Relaxed structures from a DFT study of these cases:
- the added Cu atom (originally bonded to 3 Cu) carrying 1 Br and 1 PMe3 on Cu(111) with an adatom
- the etch reaction Cu(s) + HBr(g) + PMe3(g) → CuBr(PMe3)(g) + 0.5 H2(g) of bulk Cu (Fm-3m)
- the added Cu atom (originally bonded to 3 Cu) carrying 1 Br on Cu(111) with an adatom
- the reaction Cu* + HBr(g) + PMe3(g) → CuBr(PMe3)(g) + 0.5 H2(g) at the added Cu atom (originally bonded to 3 Cu) on Cu(111) with an adatom
- the reaction CuBr* + PMe3(g) → CuBr(PMe3)* at the added Cu atom (originally bonded to 3 Cu) on Cu(111) with an adatom
- the reaction CuBr(PMe3)* → CuBr(PMe3)(g) at the added Cu atom (originally bonded to 3 Cu) on Cu(111) with an adatom

They can include metastable forms and reference structures, such as a clean host or a free molecule. Learned potentials proposed many of the starting structures, and made any amorphous part.

A slab (Cu75), relaxed in r2SCAN+rVV10 with the first 25 atoms held:
75
Lattice="12.5875 0 0 6.2938 10.9011 0 0 0 25" pbc="T T F"
Cu 1.259 0.727 6
Cu 3.776 0.727 6
Cu 6.294 0.727 6
Cu 8.811 0.727 6
Cu 11.329 0.727 6
Cu 2.518 2.907 6
Cu 5.035 2.907 6
Cu 7.553 2.907 6
Cu 10.07 2.907 6
Cu 12.588 2.907 6
Cu 3.776 5.087 6
Cu 6.294 5.087 6
Cu 8.811 5.087 6
Cu 11.329 5.087 6
Cu 13.846 5.087 6
Cu 5.035 7.267 6
Cu 7.553 7.267 6
Cu 10.07 7.267 6
Cu 12.588 7.267 6
Cu 15.105 7.267 6
Cu 6.294 9.448 6
Cu 8.811 9.448 6
Cu 11.329 9.448 6
Cu 13.846 9.448 6
Cu 16.364 9.448 6
Cu 2.517 1.453 8.035
Cu 5.035 1.453 8.034
Cu 7.553 1.453 8.034
Cu 10.068 1.455 8.034
Cu 12.588 1.455 8.035
Cu 3.776 3.634 8.034
Cu 6.293 3.635 8.034
Cu 8.811 3.634 8.035
Cu 11.328 3.635 8.035
Cu 13.845 3.634 8.034
Cu 5.035 5.814 8.034
Cu 7.552 5.815 8.034
Cu 10.069 5.815 8.035
Cu 12.586 5.815 8.034
Cu 15.105 5.816 8.034
Cu 6.293 7.994 8.034
Cu 8.811 7.995 8.034
Cu 11.328 7.995 8.035
Cu 13.846 7.994 8.035
Cu 16.363 7.994 8.035
Cu 7.553 10.175 8.035
Cu 10.068 10.174 8.035
Cu 12.587 10.174 8.034
Cu 15.106 10.175 8.035
Cu 17.622 10.175 8.035
Cu 0 0 10.072
Cu 2.519 0 10.07
Cu 5.036 0.001 10.069
Cu 7.553 0 10.069
Cu 10.07 0.001 10.068
Cu 1.26 2.181 10.071
Cu 3.777 2.18 10.068
Cu 6.294 2.181 10.068
Cu 8.811 2.181 10.071
Cu 11.329 2.181 10.071
Cu 2.519 4.361 10.069
Cu 5.036 4.362 10.069
Cu 7.552 4.361 10.068
Cu 10.07 4.362 10.071
Cu 12.588 4.361 10.07
Cu 3.776 6.542 10.069
Cu 6.294 6.541 10.069
Cu 8.812 6.542 10.067
Cu 11.329 6.541 10.069
Cu 13.847 6.541 10.068
Cu 5.035 8.721 10.07
Cu 7.553 8.721 10.067
Cu 10.07 8.721 10.069
Cu 12.587 8.721 10.071
Cu 15.105 8.721 10.07

A molecule (BrC3CuH9P), relaxed in r2SCAN+rVV10:
15
BrC3CuH9P
Cu -1.617 -1.676 0.576
Br -3.101 -3.205 1.101
P -0.193 -0.202 0.069
C 0.746 -0.513 -1.461
C -0.866 1.47 -0.197
C 1.119 0.077 1.303
H 1.456 0.294 -1.654
H 0.057 -0.596 -2.301
H 1.287 -1.455 -1.372
H -0.071 2.174 -0.454
H -1.368 1.809 0.709
H -1.599 1.444 -1.002
H 0.67 0.375 2.25
H 1.67 -0.85 1.465
H 1.809 0.854 0.969
